Relaxed surfaces of Hf3GaC2 (P63/mmc)

Miller indices refer to the conventional cell with roughly a = 3.3 Å, c = 19.3 Å. A slab's termination, or an adsorbate's site, needn't be the most stable one. Unless it was free, the lattice is the bulk crystal's, which may come from another functional.

A (0001) slab with CO added as an adsorbate (17 C, 8 Ga, 24 Hf and 1 O atoms), relaxed in RPBE with the first 24 atoms held:
50
Lattice="6.6421 0 0 -3.321 5.7522 0 0 0 32.19" pbc="T T F"
Ga 0 0 6.284
Ga 3.321 0 6.284
Ga -1.661 2.876 6.284
Ga 1.661 2.876 6.284
Hf 0 1.917 8.542
Hf 3.321 1.917 8.542
Hf -1.661 4.793 8.542
Hf 1.661 4.793 8.542
C 1.661 0.959 9.74
C 4.982 0.959 9.74
C 0 3.835 9.74
C 3.321 3.835 9.74
Hf 0 0 11.122
Hf 3.321 0 11.122
Hf -1.661 2.876 11.122
Hf 1.661 2.876 11.122
C 0 1.917 12.52
C 3.321 1.917 12.52
C -1.661 4.793 12.52
C 1.661 4.793 12.52
Hf 1.661 0.959 13.696
Hf 4.982 0.959 13.696
Hf 0 3.835 13.696
Hf 3.321 3.835 13.696
Ga 3.318 0.003 15.987
Ga 1.669 2.872 15.988
Ga 4.978 2.879 15.987
Ga -3.314 5.749 15.989
Hf 1.668 0.96 18.278
Hf 4.982 0.961 18.275
Hf 0.006 3.834 18.274
Hf 3.326 3.832 18.278
C 0.002 1.917 19.451
C 3.329 1.915 19.46
C -1.657 4.794 19.456
C 1.664 4.796 19.451
Hf -0.003 0.004 20.826
Hf -1.646 2.888 20.857
Hf 1.662 2.878 20.853
Hf 0 5.737 20.857
C 1.683 0.972 22.231
C 4.976 0.965 22.226
C 3.323 3.813 22.231
C 0.012 3.831 22.29
Hf 0.022 1.879 23.441
Hf 3.349 1.904 23.402
Hf 1.707 4.798 23.441
Hf -1.753 4.85 23.454
C -3.268 5.724 24.723
O 5.596 0.607 25.136

A (0001) slab with CO added as an adsorbate (17 C, 8 Ga, 24 Hf and 1 O atoms), relaxed in RPBE with the first 24 atoms held:
50
Lattice="6.6421 0 0 -3.321 5.7522 0 0 0 32.19" pbc="T T F"
Ga 0 0 6.284
Ga 3.321 0 6.284
Ga -1.661 2.876 6.284
Ga 1.661 2.876 6.284
Hf 0 1.917 8.542
Hf 3.321 1.917 8.542
Hf -1.661 4.793 8.542
Hf 1.661 4.793 8.542
C 1.661 0.959 9.74
C 4.982 0.959 9.74
C 0 3.835 9.74
C 3.321 3.835 9.74
Hf 0 0 11.122
Hf 3.321 0 11.122
Hf -1.661 2.876 11.122
Hf 1.661 2.876 11.122
C 0 1.917 12.52
C 3.321 1.917 12.52
C -1.661 4.793 12.52
C 1.661 4.793 12.52
Hf 1.661 0.959 13.696
Hf 4.982 0.959 13.696
Hf 0 3.835 13.696
Hf 3.321 3.835 13.696
Ga -1.661 2.885 15.986
Ga 1.66 2.873 15.985
Ga -3.317 5.746 15.985
Ga -0.005 5.746 15.985
Hf 1.66 0.954 18.264
Hf 4.981 0.961 18.272
Hf -0.003 3.829 18.276
Hf 3.323 3.829 18.276
C 1.66 4.791 19.437
C -0.005 1.915 19.453
C 3.325 1.915 19.453
C -1.661 4.789 19.459
Hf 1.66 2.864 20.836
Hf -3.319 5.75 20.834
Hf -0.003 5.75 20.834
Hf -1.661 2.876 20.865
C 1.66 0.977 22.152
C 4.981 0.928 22.261
C 0.021 3.839 22.278
C 3.299 3.839 22.278
Hf 0.018 1.901 23.43
Hf 3.301 1.901 23.429
Hf 1.66 4.781 23.367
Hf -1.661 4.885 23.453
C 1.66 0.813 24.793
O 1.66 2.132 25.033

A (0001) slab with OH added as an adsorbate (16 C, 8 Ga, 1 H, 24 Hf and 1 O atoms), relaxed in RPBE with the first 24 atoms held:
50
Lattice="6.6421 0 0 -3.321 5.7522 0 0 0 32.19" pbc="T T F"
Ga 0 0 6.284
Ga 3.321 0 6.284
Ga -1.661 2.876 6.284
Ga 1.661 2.876 6.284
Hf 0 1.917 8.542
Hf 3.321 1.917 8.542
Hf -1.661 4.793 8.542
Hf 1.661 4.793 8.542
C 1.661 0.959 9.74
C 4.982 0.959 9.74
C 0 3.835 9.74
C 3.321 3.835 9.74
Hf 0 0 11.122
Hf 3.321 0 11.122
Hf -1.661 2.876 11.122
Hf 1.661 2.876 11.122
C 0 1.917 12.52
C 3.321 1.917 12.52
C -1.661 4.793 12.52
C 1.661 4.793 12.52
Hf 1.661 0.959 13.696
Hf 4.982 0.959 13.696
Hf 0 3.835 13.696
Hf 3.321 3.835 13.696
Ga -1.661 2.898 15.985
Ga 1.66 2.876 15.986
Ga -3.302 5.741 15.985
Ga -0.019 5.741 15.985
Hf 1.66 0.96 18.275
Hf 4.981 0.959 18.265
Hf 0.001 3.834 18.275
Hf 3.319 3.834 18.275
C -0.002 1.916 19.45
C 3.322 1.916 19.45
C 1.66 4.795 19.45
C -1.661 4.793 19.458
Hf 3.332 0.006 20.842
Hf 6.63 0.006 20.842
Hf 4.981 2.863 20.842
Hf 1.66 2.876 20.854
C 4.981 0.958 22.241
C 1.66 0.964 22.26
C 0.005 3.832 22.261
C 3.315 3.832 22.26
Hf -0.007 1.914 23.427
Hf 3.326 1.914 23.427
Hf -1.661 4.793 23.386
Hf 1.66 4.8 23.427
O 1.66 2.875 24.738
H 1.662 2.875 25.706

A (0001) slab with OH added as an adsorbate (16 C, 8 Ga, 1 H, 24 Hf and 1 O atoms), relaxed in RPBE with the first 24 atoms held:
50
Lattice="6.6421 0 0 -3.321 5.7522 0 0 0 32.19" pbc="T T F"
Ga 0 0 6.284
Ga 3.321 0 6.284
Ga -1.661 2.876 6.284
Ga 1.661 2.876 6.284
Hf 0 1.917 8.542
Hf 3.321 1.917 8.542
Hf -1.661 4.793 8.542
Hf 1.661 4.793 8.542
C 1.661 0.959 9.74
C 4.982 0.959 9.74
C 0 3.835 9.74
C 3.321 3.835 9.74
Hf 0 0 11.122
Hf 3.321 0 11.122
Hf -1.661 2.876 11.122
Hf 1.661 2.876 11.122
C 0 1.917 12.52
C 3.321 1.917 12.52
C -1.661 4.793 12.52
C 1.661 4.793 12.52
Hf 1.661 0.959 13.696
Hf 4.982 0.959 13.696
Hf 0 3.835 13.696
Hf 3.321 3.835 13.696
Ga -1.661 2.877 15.988
Ga 1.661 2.892 15.985
Ga 0.014 5.744 15.985
Ga 3.307 5.744 15.985
Hf 1.661 0.959 18.267
Hf 4.982 0.963 18.281
Hf -0.004 3.832 18.281
Hf 3.325 3.832 18.281
C 0.002 1.916 19.45
C 3.319 1.916 19.45
C -1.661 4.796 19.45
C 1.661 4.793 19.441
Hf 0.007 0.004 20.843
Hf 3.314 0.004 20.843
Hf 1.661 2.867 20.842
Hf -1.661 2.876 20.877
C 1.661 0.958 22.193
C 4.982 0.956 22.263
C 0.002 3.835 22.263
C 3.319 3.835 22.263
Hf 0.03 1.9 23.443
Hf 3.291 1.9 23.443
Hf -1.661 4.828 23.443
Hf 1.661 4.793 23.352
O 1.661 0.957 24.833
H 1.661 0.959 25.805

A (0001) slab with CO added as an adsorbate (17 C, 8 Ga, 24 Hf and 1 O atoms), relaxed in r2SCAN with the first 24 atoms held:
50
Lattice="6.5825 0 0 -3.2913 5.7007 0 0 0 31.9509" pbc="T T F"
Ga 0 0 6.298
Ga 3.291 0 6.298
Ga -1.646 2.85 6.298
Ga 1.646 2.85 6.298
Hf 1.646 0.95 8.483
Hf 4.937 0.95 8.483
Hf 0 3.8 8.483
Hf 3.291 3.8 8.483
C 0 1.9 9.678
C 3.291 1.9 9.678
C -1.646 4.751 9.678
C 1.646 4.751 9.678
Hf 0 0 11.047
Hf 3.291 0 11.047
Hf -1.646 2.85 11.047
Hf 1.646 2.85 11.047
C 1.646 0.95 12.433
C 4.937 0.95 12.433
C 0 3.8 12.433
C 3.291 3.8 12.433
Hf 0 1.9 13.607
Hf 3.291 1.9 13.607
Hf -1.646 4.751 13.607
Hf 1.646 4.751 13.607
Ga 3.307 0.009 15.842
Ga 4.916 2.848 15.841
Ga 1.665 2.861 15.844
Ga 3.279 5.684 15.841
Hf -0.004 1.898 18.072
Hf 3.295 1.898 18.08
Hf -1.643 4.752 18.075
Hf 1.646 4.754 18.08
C 1.642 0.951 19.243
C 0 3.797 19.243
C 3.29 3.8 19.25
C 4.941 0.952 19.251
Hf 1.638 2.846 20.61
Hf -1.65 2.865 20.641
Hf -3.281 5.69 20.641
Hf -0.003 5.699 20.642
C -0.01 1.894 21.985
C 3.311 1.886 22.006
C 1.643 4.775 22.006
C -1.639 4.754 22.053
Hf 1.658 0.987 23.205
Hf 4.975 0.972 23.172
Hf 3.193 3.743 23.217
Hf 0.038 3.793 23.205
C 1.684 2.872 24.454
O 0.574 2.232 24.821

A (0001) slab with CO added as an adsorbate (17 C, 8 Ga, 24 Hf and 1 O atoms), relaxed in r2SCAN with the first 24 atoms held:
50
Lattice="6.5825 0 0 -3.2913 5.7007 0 0 0 31.9509" pbc="T T F"
Ga 0 0 6.298
Ga 3.291 0 6.298
Ga -1.646 2.85 6.298
Ga 1.646 2.85 6.298
Hf 1.646 0.95 8.483
Hf 4.937 0.95 8.483
Hf 0 3.8 8.483
Hf 3.291 3.8 8.483
C 0 1.9 9.678
C 3.291 1.9 9.678
C -1.646 4.751 9.678
C 1.646 4.751 9.678
Hf 0 0 11.047
Hf 3.291 0 11.047
Hf -1.646 2.85 11.047
Hf 1.646 2.85 11.047
C 1.646 0.95 12.433
C 4.937 0.95 12.433
C 0 3.8 12.433
C 3.291 3.8 12.433
Hf 0 1.9 13.607
Hf 3.291 1.9 13.607
Hf -1.646 4.751 13.607
Hf 1.646 4.751 13.607
Ga 3.307 0.012 15.84
Ga 6.567 0.012 15.84
Ga 4.937 2.824 15.841
Ga 1.646 2.858 15.841
Hf -0.003 1.905 18.077
Hf 3.294 1.905 18.077
Hf -1.646 4.747 18.069
Hf 1.646 4.755 18.065
C 1.646 0.95 19.23
C -0.006 3.803 19.246
C 3.297 3.803 19.246
C 4.937 0.955 19.253
Hf -0.001 0.002 20.618
Hf 3.293 0.002 20.618
Hf 4.937 2.848 20.649
Hf 1.646 2.863 20.617
C 1.646 4.73 21.913
C -1.646 4.787 22.031
C 0.023 1.892 22.05
C 3.268 1.892 22.05
Hf 1.646 0.971 23.134
Hf 4.937 0.842 23.224
Hf 0.012 3.81 23.191
Hf 3.279 3.81 23.191
C 1.646 4.851 24.52
O 1.646 3.519 24.697

A (0001) slab with H added as an adsorbate (16 C, 8 Ga, 1 H and 24 Hf atoms), relaxed in r2SCAN with the first 24 atoms held:
49
Lattice="6.5825 0 0 -3.2913 5.7007 0 0 0 31.9509" pbc="T T F"
Ga 0 0 6.298
Ga 3.291 0 6.298
Ga -1.646 2.85 6.298
Ga 1.646 2.85 6.298
Hf 1.646 0.95 8.483
Hf 4.937 0.95 8.483
Hf 0 3.8 8.483
Hf 3.291 3.8 8.483
C 0 1.9 9.678
C 3.291 1.9 9.678
C -1.646 4.751 9.678
C 1.646 4.751 9.678
Hf 0 0 11.047
Hf 3.291 0 11.047
Hf -1.646 2.85 11.047
Hf 1.646 2.85 11.047
C 1.646 0.95 12.433
C 4.937 0.95 12.433
C 0 3.8 12.433
C 3.291 3.8 12.433
Hf 0 1.9 13.607
Hf 3.291 1.9 13.607
Hf -1.646 4.751 13.607
Hf 1.646 4.751 13.607
Ga 0 0 15.843
Ga -1.616 2.867 15.839
Ga 1.616 2.867 15.839
Ga 0 5.667 15.839
Hf 0 1.901 18.078
Hf 3.291 1.9 18.068
Hf -1.645 4.75 18.078
Hf 1.645 4.75 18.078
C 1.646 0.95 19.243
C 4.936 0.95 19.243
C 3.291 3.8 19.243
C 0 3.8 19.254
Hf 0 0 20.627
Hf 3.291 0.008 20.629
Hf 1.652 2.846 20.629
Hf 4.93 2.846 20.629
C 0 1.9 22.028
C 3.291 1.9 22.022
C -1.646 4.751 22.028
C 1.646 4.751 22.028
Hf 1.644 0.949 23.178
Hf 4.939 0.949 23.178
Hf 0 3.8 23.171
Hf 3.291 3.803 23.178
H 0 0 24.154

A (0001) slab with H added as an adsorbate (16 C, 8 Ga, 1 H and 24 Hf atoms), relaxed in r2SCAN with the first 24 atoms held:
49
Lattice="6.5825 0 0 -3.2913 5.7007 0 0 0 31.9509" pbc="T T F"
Ga 0 0 6.298
Ga 3.291 0 6.298
Ga -1.646 2.85 6.298
Ga 1.646 2.85 6.298
Hf 1.646 0.95 8.483
Hf 4.937 0.95 8.483
Hf 0 3.8 8.483
Hf 3.291 3.8 8.483
C 0 1.9 9.678
C 3.291 1.9 9.678
C -1.646 4.751 9.678
C 1.646 4.751 9.678
Hf 0 0 11.047
Hf 3.291 0 11.047
Hf -1.646 2.85 11.047
Hf 1.646 2.85 11.047
C 1.646 0.95 12.433
C 4.937 0.95 12.433
C 0 3.8 12.433
C 3.291 3.8 12.433
Hf 0 1.9 13.607
Hf 3.291 1.9 13.607
Hf -1.646 4.751 13.607
Hf 1.646 4.751 13.607
Ga -1.646 2.85 15.845
Ga 1.646 2.857 15.843
Ga 0.006 5.697 15.843
Ga 3.285 5.697 15.843
Hf -0.003 1.902 18.084
Hf 3.294 1.902 18.084
Hf -1.646 4.747 18.084
Hf 1.646 4.751 18.078
C 1.646 0.95 19.241
C 4.937 0.951 19.254
C -0.001 3.8 19.254
C 3.292 3.8 19.254
Hf 0 0 20.632
Hf 3.291 0 20.632
Hf 1.646 2.851 20.632
Hf -1.646 2.85 20.655
C 1.646 4.751 21.938
C -0.006 1.904 22.059
C 3.297 1.904 22.059
C -1.646 4.743 22.059
Hf 4.937 0.884 23.199
Hf 1.646 0.95 23.176
Hf 0.057 3.833 23.199
Hf 3.234 3.833 23.199
H 1.646 4.751 24.392

A (0001) slab with OH added as an adsorbate (16 C, 8 Ga, 1 H, 24 Hf and 1 O atoms), relaxed in r2SCAN with the first 24 atoms held:
50
Lattice="6.5825 0 0 -3.2913 5.7007 0 0 0 31.9509" pbc="T T F"
Ga 0 0 6.298
Ga 3.291 0 6.298
Ga -1.646 2.85 6.298
Ga 1.646 2.85 6.298
Hf 1.646 0.95 8.483
Hf 4.937 0.95 8.483
Hf 0 3.8 8.483
Hf 3.291 3.8 8.483
C 0 1.9 9.678
C 3.291 1.9 9.678
C -1.646 4.751 9.678
C 1.646 4.751 9.678
Hf 0 0 11.047
Hf 3.291 0 11.047
Hf -1.646 2.85 11.047
Hf 1.646 2.85 11.047
C 1.646 0.95 12.433
C 4.937 0.95 12.433
C 0 3.8 12.433
C 3.291 3.8 12.433
Hf 0 1.9 13.607
Hf 3.291 1.9 13.607
Hf -1.646 4.751 13.607
Hf 1.646 4.751 13.607
Ga 3.339 0.027 15.84
Ga 6.535 0.027 15.84
Ga 1.646 2.85 15.843
Ga 4.937 2.794 15.84
Hf 0 1.899 18.078
Hf 3.291 1.899 18.078
Hf -1.646 4.749 18.06
Hf 1.646 4.749 18.078
C 1.646 0.945 19.242
C -0.003 3.801 19.242
C 3.294 3.801 19.242
C 4.937 0.949 19.257
Hf 1.646 2.849 20.634
Hf -1.645 2.862 20.626
Hf -3.279 5.692 20.625
Hf -0.012 5.692 20.626
C 0.006 1.902 22.03
C 3.286 1.902 22.03
C -1.645 4.749 22.016
C 1.646 4.742 22.03
Hf 1.646 0.946 23.193
Hf 4.937 0.948 23.151
Hf -0.002 3.8 23.194
Hf 3.294 3.8 23.193
O 1.647 2.849 24.463
H 1.648 2.848 25.423

A (0001) slab with OH added as an adsorbate (16 C, 8 Ga, 1 H, 24 Hf and 1 O atoms), relaxed in r2SCAN with the first 24 atoms held:
50
Lattice="6.5825 0 0 -3.2913 5.7007 0 0 0 31.9509" pbc="T T F"
Ga 0 0 6.298
Ga 3.291 0 6.298
Ga -1.646 2.85 6.298
Ga 1.646 2.85 6.298
Hf 1.646 0.95 8.483
Hf 4.937 0.95 8.483
Hf 0 3.8 8.483
Hf 3.291 3.8 8.483
C 0 1.9 9.678
C 3.291 1.9 9.678
C -1.646 4.751 9.678
C 1.646 4.751 9.678
Hf 0 0 11.047
Hf 3.291 0 11.047
Hf -1.646 2.85 11.047
Hf 1.646 2.85 11.047
C 1.646 0.95 12.433
C 4.937 0.95 12.433
C 0 3.8 12.433
C 3.291 3.8 12.433
Hf 0 1.9 13.607
Hf 3.291 1.9 13.607
Hf -1.646 4.751 13.607
Hf 1.646 4.751 13.607
Ga 1.68 2.873 15.841
Ga 4.896 2.872 15.841
Ga -0.003 5.7 15.845
Ga 3.288 5.656 15.841
Hf -0.006 1.9 18.065
Hf 3.285 1.895 18.087
Hf -1.647 4.752 18.087
Hf 1.636 4.752 18.087
C 1.636 0.952 19.246
C 4.934 0.952 19.246
C -0.006 3.796 19.246
C 3.285 3.8 19.241
Hf 6.576 0.009 20.629
Hf 1.631 2.845 20.629
Hf 4.939 2.845 20.629
Hf 3.285 0 20.671
C -0.006 1.9 21.96
C 3.285 1.902 22.039
C -1.654 4.749 22.039
C 1.641 4.749 22.04
Hf 3.286 3.799 23.115
Hf 1.604 0.97 23.215
Hf 4.965 0.97 23.215
Hf -0.007 3.759 23.215
O -0.004 1.895 24.562
H -0.004 1.895 25.525

A (10-12) slab (16 C, 8 Ga and 24 Hf atoms), relaxed in r2SCAN:
48
Lattice="3.2913 0 0 0 20.0172 0 0 0 28.2979" pbc="T T F"
Hf 1.646 6.181 7.723
C 0 7.129 8.683
Ga 1.646 3.588 8.796
Hf 0 1.315 9.099
C 1.646 19.975 9.572
Hf 1.646 8.108 10.113
Hf 0 18.418 10.203
Hf 0 5.461 10.315
C 1.646 16.823 10.563
Hf 0 15.452 11.131
C 0 9.233 11.21
Ga 0 2.938 11.44
C 1.646 6.384 11.543
Ga 1.646 12.976 11.573
Hf 1.646 0.6 11.788
Hf 1.646 10.209 12.34
C 0 19.168 12.293
Hf 0 7.475 12.788
Hf 1.646 17.592 12.814
Hf 1.646 4.744 13.116
C 0 16.014 13.281
Ga 0 12.203 13.862
Hf 1.646 14.62 13.858
C 1.646 8.657 14.006
C 0 5.678 14.292
Ga 1.646 2.132 14.436
Hf 0 19.732 14.44
C 1.646 18.339 15.017
Hf 0 9.591 15.182
Hf 1.646 6.86 15.51
Hf 0 16.76 15.484
Hf 0 4.126 15.958
C 1.646 15.185 16.004
Hf 0 13.735 16.51
Ga 0 1.359 16.725
C 0 7.951 16.755
Ga 1.646 11.397 16.858
C 1.646 5.102 17.088
Hf 1.646 18.9 17.167
C 0 17.529 17.735
Hf 1.646 8.874 17.983
Hf 1.646 15.934 18.095
Hf 0 6.227 18.185
C 0 14.377 18.726
Hf 1.646 13.02 19.199
Ga 0 10.747 19.502
C 1.646 7.206 19.615
Hf 0 8.154 20.575

A (10-18) slab (24 C, 12 Ga and 36 Hf atoms), relaxed in r2SCAN:
72
Lattice="3.2913 0 0 0 29.8018 0 0 0 25.6461" pbc="T T F"
Hf 0 9.23 7.516
C 1.646 10.664 7.741
Hf 0 1.764 7.762
Hf 0 12.239 8.27
C 0 29.582 8.344
Ga 0 4.552 8.355
C 1.646 13.918 8.559
Hf 0 27.276 8.611
Ga 0 19.322 8.676
C 0 25.07 8.722
Hf 0 22.993 8.83
Hf 0 15.32 8.915
Hf 1.646 6.996 9.314
C 0 8.489 9.575
Hf 1.646 29.703 9.734
Ga 1.646 17.525 9.783
Ga 1.646 2.779 10.028
Hf 1.646 10.115 10.062
C 1.646 27.466 10.067
C 1.646 22.861 10.262
Hf 1.646 25.175 10.255
C 0 11.727 10.427
Hf 1.646 20.648 10.5
Hf 1.646 13.215 10.744
Hf 0 4.875 11.217
C 1.646 6.371 11.449
Hf 0 27.505 11.675
Ga 0 15.352 11.781
Hf 0 7.981 11.879
C 0 20.587 12.007
Hf 0 22.95 12.002
C 0 25.292 11.992
Ga 0 0.512 12.084
Hf 0 18.329 12.155
C 1.646 9.595 12.323
Hf 0 11.095 12.594
Hf 1.646 2.71 13.052
C 0 4.21 13.323
Hf 1.646 25.278 13.491
Ga 1.646 13.293 13.563
Hf 1.646 20.656 13.644
C 1.646 23.019 13.639
C 1.646 18.315 13.654
Hf 1.646 5.824 13.767
Ga 1.646 28.255 13.865
Hf 1.646 16.101 13.972
C 0 7.433 14.197
Hf 1.646 8.93 14.429
Hf 0 0.59 14.902
Hf 0 22.958 15.146
C 1.646 2.078 15.219
Hf 0 18.431 15.391
C 0 20.746 15.384
Hf 0 3.69 15.584
Ga 0 11.026 15.618
C 0 16.141 15.579
Hf 0 13.904 15.912
Ga 0 26.081 15.863
C 1.646 5.316 16.071
Hf 0 6.808 16.333
Hf 1.646 28.287 16.731
Hf 1.646 20.614 16.816
C 1.646 18.537 16.924
Hf 1.646 16.33 17.035
Ga 1.646 24.284 16.97
C 0 29.689 17.087
Ga 1.646 9.253 17.292
C 1.646 14.025 17.302
Hf 1.646 1.565 17.376
C 0 3.14 17.905
Hf 1.646 12.041 17.884
Hf 1.646 4.575 18.13

A (20-23) slab (32 C, 16 Ga and 48 Hf atoms), relaxed in r2SCAN with the first 51 atoms held:
96
Lattice="3.2913 0 0 1.6456 39.3177 0 0 0 29.5831" pbc="T T F"
Hf 3.291 15.817 11.928
Hf 1.646 38.078 12.021
Hf 1.646 21.021 12.114
Hf 1.646 30.798 12.346
Ga 1.646 13.427 12.369
C 3.291 9.891 12.554
C 3.291 36.518 12.647
Hf 3.291 28.094 12.716
C 3.291 19.669 12.786
C 1.646 6.978 12.879
Ga 3.291 3.442 13.064
Hf 1.646 25.389 13.087
Hf 1.646 35.166 13.319
Hf 1.646 18.109 13.412
Hf 1.646 1.052 13.505
Hf 1.646 10.83 13.737
Ga 3.291 32.776 13.76
C 1.646 29.24 13.945
C 3.291 16.549 14.038
Hf 3.291 8.125 14.107
C 1.646 39.018 14.177
C 3.291 26.327 14.27
Hf 1.646 5.42 14.478
Ga 1.646 22.791 14.455
Hf 1.646 15.197 14.71
Hf 3.291 37.458 14.803
Hf 3.291 20.401 14.896
Hf 3.291 30.179 15.128
Ga 3.291 12.807 15.151
C 1.646 9.271 15.336
C 1.646 35.898 15.429
Hf 1.646 27.474 15.499
C 1.646 19.049 15.568
C 3.291 6.358 15.661
Ga 1.646 2.823 15.846
Hf 3.291 24.769 15.869
Hf 3.291 34.546 16.101
Hf 3.291 17.489 16.194
Hf 3.291 0.432 16.287
Hf 3.291 10.21 16.519
Ga 1.646 32.156 16.542
C 3.291 28.62 16.727
C 1.646 15.93 16.82
Hf 1.646 7.505 16.89
C 3.291 38.398 16.959
C 1.646 25.707 17.052
Ga 3.291 22.171 17.237
Hf 3.291 4.8 17.26
Hf 3.291 14.578 17.492
Hf 1.646 36.838 17.585
Hf 1.646 19.781 17.678
Hf 1.646 26.579 7.778
Ga 3.291 4.592 7.938
Hf 1.646 2.221 8.04
C 3.291 0.886 8.584
C 3.291 27.611 8.653
Hf 1.646 6.699 9.037
Ga 1.646 23.918 8.994
Hf 3.291 21.584 9.415
Hf 3.291 38.706 9.36
C 1.646 37.143 9.856
C 1.646 20.247 9.965
C 3.291 7.664 10.098
Hf 1.646 28.659 10.061
Ga 1.646 4.077 10.231
Hf 3.291 25.969 10.325
Hf 3.291 35.816 10.532
Hf 3.291 1.713 10.739
Hf 3.291 18.722 10.745
C 1.646 17.17 11.247
C 3.291 29.808 11.166
Ga 1.646 33.398 11.174
C 1.646 0.311 11.39
Hf 1.646 8.707 11.449
C 1.646 26.968 11.509
Ga 3.291 23.423 11.59
Hf 3.291 6.001 11.688
Hf 1.646 29.607 17.898
Ga 1.646 12.17 18.016
C 3.291 8.621 18.099
Hf 3.291 26.896 18.151
C 3.291 35.307 18.285
C 3.291 18.428 18.358
C 1.646 5.725 18.451
Hf 1.646 33.934 18.791
Hf 1.646 16.875 18.862
Ga 3.291 31.628 19.25
Hf 1.646 9.618 19.282
Hf 3.291 6.926 19.546
C 3.291 15.35 19.642
C 1.646 27.943 19.554
Hf 1.646 14.012 20.189
Hf 3.291 28.963 20.446
Ga 3.291 11.672 20.613
C 1.646 7.966 20.947
Hf 3.291 9.002 21.829

A (10-14) slab (20 C, 10 Ga and 30 Hf atoms), relaxed in r2SCAN:
60
Lattice="3.2913 0 0 0 22.32 0 0 0 26.6526" pbc="T T F"
C 1.646 8.624 7.547
Hf 0 3.906 7.991
Hf 1.646 21.136 8.314
Hf 1.646 6.695 8.353
C 0 19.687 8.409
Ga 0 1.138 8.464
Hf 0 9.386 8.529
Ga 0 12.334 8.585
C 0 16.364 8.571
Hf 1.646 18 8.621
Hf 1.646 14.891 8.772
C 1.646 4.469 9.292
C 0 7.396 9.799
Hf 1.646 2.542 10.447
Ga 1.646 10.962 10.623
Hf 0 19.704 10.691
Hf 0 5.275 10.801
C 1.646 18.192 10.845
Hf 0 16.545 10.95
C 1.646 14.873 10.992
Ga 1.646 22.059 11.046
Hf 1.646 8.002 11.188
Hf 0 13.387 11.191
C 0 3.121 11.842
C 1.646 6.026 12.294
Hf 0 1.178 12.975
Hf 1.646 18.243 13.102
Ga 0 9.408 13.245
Hf 1.646 3.88 13.326
Hf 1.646 15.04 13.326
C 0 16.721 13.261
C 0 13.359 13.392
Ga 0 20.672 13.407
Hf 1.646 11.837 13.55
Hf 0 6.582 13.678
C 1.646 1.734 14.358
C 0 4.639 14.811
Hf 0 16.693 15.462
Hf 1.646 22.078 15.464
Ga 1.646 8.021 15.607
Hf 0 13.535 15.703
C 1.646 15.207 15.661
C 1.646 11.888 15.807
Hf 0 2.485 15.852
Hf 0 10.376 15.962
Ga 1.646 19.119 16.029
Hf 1.646 5.218 16.205
C 0 0.365 16.854
C 1.646 3.291 17.361
Hf 1.646 15.189 17.881
Hf 1.646 12.08 18.032
C 0 13.716 18.081
Ga 0 17.746 18.067
Hf 0 20.694 18.124
Ga 0 6.623 18.189
C 0 10.393 18.243
Hf 1.646 1.065 18.3
Hf 1.646 8.944 18.338
Hf 0 3.854 18.662
C 1.646 21.456 19.106

A (10-13) slab (16 C, 8 Ga and 24 Hf atoms), relaxed in r2SCAN with the first 21 atoms held:
48
Lattice="3.2913 0 0 1.6456 21.0074 0 0 0 28.3657" pbc="T T F"
C 1.646 15.874 11.883
Ga 1.646 11.985 12.23
Hf 3.291 14.415 12.273
Hf 1.646 3.718 12.707
Hf 3.291 6.443 12.881
Hf 1.646 9.168 13.055
Ga 1.646 0.901 13.532
Hf 1.646 19.478 13.489
C 3.291 18.019 13.879
C 3.291 4.403 14.052
Hf 1.646 16.367 14.183
C 1.646 7.322 14.313
C 3.291 14.714 14.486
Ga 3.291 10.825 14.834
Hf 1.646 13.255 14.877
Hf 3.291 2.558 15.311
Hf 1.646 5.283 15.485
Hf 3.291 8.007 15.659
Hf 3.291 18.318 16.093
Ga 1.646 20.748 16.135
C 1.646 16.859 16.483
Hf 1.646 5.964 7.739
Hf 3.291 0.754 8.379
Ga 1.646 3.118 8.387
C 3.291 20.338 8.666
C 3.291 6.795 8.804
Hf 1.646 18.717 9.115
C 3.291 17.059 9.295
Hf 1.646 15.66 9.711
Hf 3.291 4.846 10.112
Hf 1.646 7.534 10.394
Ga 3.291 2.108 10.865
Hf 3.291 20.681 10.941
C 1.646 19.172 11.28
C 1.646 5.582 11.475
Hf 3.291 17.542 11.63
C 3.291 8.445 11.706
C 1.646 3.309 16.65
Hf 3.291 15.244 16.674
C 3.291 6.161 16.886
Ga 1.646 9.956 16.875
C 1.646 13.612 17.154
Hf 3.291 12.195 17.461
Hf 3.291 4.238 17.968
Hf 1.646 6.981 18.233
Ga 3.291 9.452 18.871
C 1.646 4.967 19.533
Hf 3.291 5.833 20.574

A (10-16) slab (20 C, 10 Ga and 30 Hf atoms), relaxed in r2SCAN:
60
Lattice="3.2913 0 0 0 25.7035 0 0 0 25.6392" pbc="T T F"
Hf 0 6.227 7.626
Ga 0 3.252 7.911
C 1.646 10.974 7.98
Hf 1.646 8.932 8.428
Hf 0 18.915 8.36
C 1.646 20.363 8.444
Hf 0 21.985 8.833
C 1.646 6.601 8.981
C 1.646 23.658 8.965
Hf 0 11.556 9.081
Hf 0 25.089 9.143
Ga 1.646 1.684 9.535
Ga 0 14.43 9.652
Hf 1.646 4.532 9.799
C 0 9.369 9.989
Hf 1.646 16.899 10.357
C 0 18.407 10.482
Hf 0 7.127 10.62
Hf 1.646 20.064 10.804
C 0 21.698 11.017
Hf 1.646 23.218 11.218
C 0 4.815 11.256
Hf 1.646 9.716 11.461
Ga 1.646 12.655 11.481
Hf 0 2.648 11.924
Ga 0 25.472 11.994
C 1.646 7.593 12.245
Hf 0 14.95 12.434
C 1.646 16.476 12.521
Hf 1.646 5.266 12.82
Hf 0 18.118 12.82
C 1.646 19.759 13.118
Hf 0 21.285 13.205
C 1.646 2.939 13.394
Ga 0 10.763 13.646
Hf 0 7.884 13.715
Hf 1.646 0.816 14.178
Ga 1.646 23.581 14.158
C 0 5.717 14.383
Hf 1.646 13.017 14.421
C 0 14.537 14.622
Hf 1.646 16.171 14.835
Hf 0 3.404 15.019
C 0 17.828 15.157
Hf 1.646 19.336 15.282
C 0 1.162 15.65
Hf 1.646 6 15.84
Ga 0 21.805 15.988
Ga 1.646 8.847 16.104
Hf 0 11.146 16.496
Hf 0 24.679 16.558
C 1.646 3.931 16.658
C 1.646 12.577 16.674
Hf 0 14.25 16.806
Hf 1.646 1.6 17.211
C 1.646 15.872 17.195
Hf 0 17.32 17.279
Ga 0 7.279 17.728
C 1.646 25.261 17.66
Hf 0 4.305 18.013
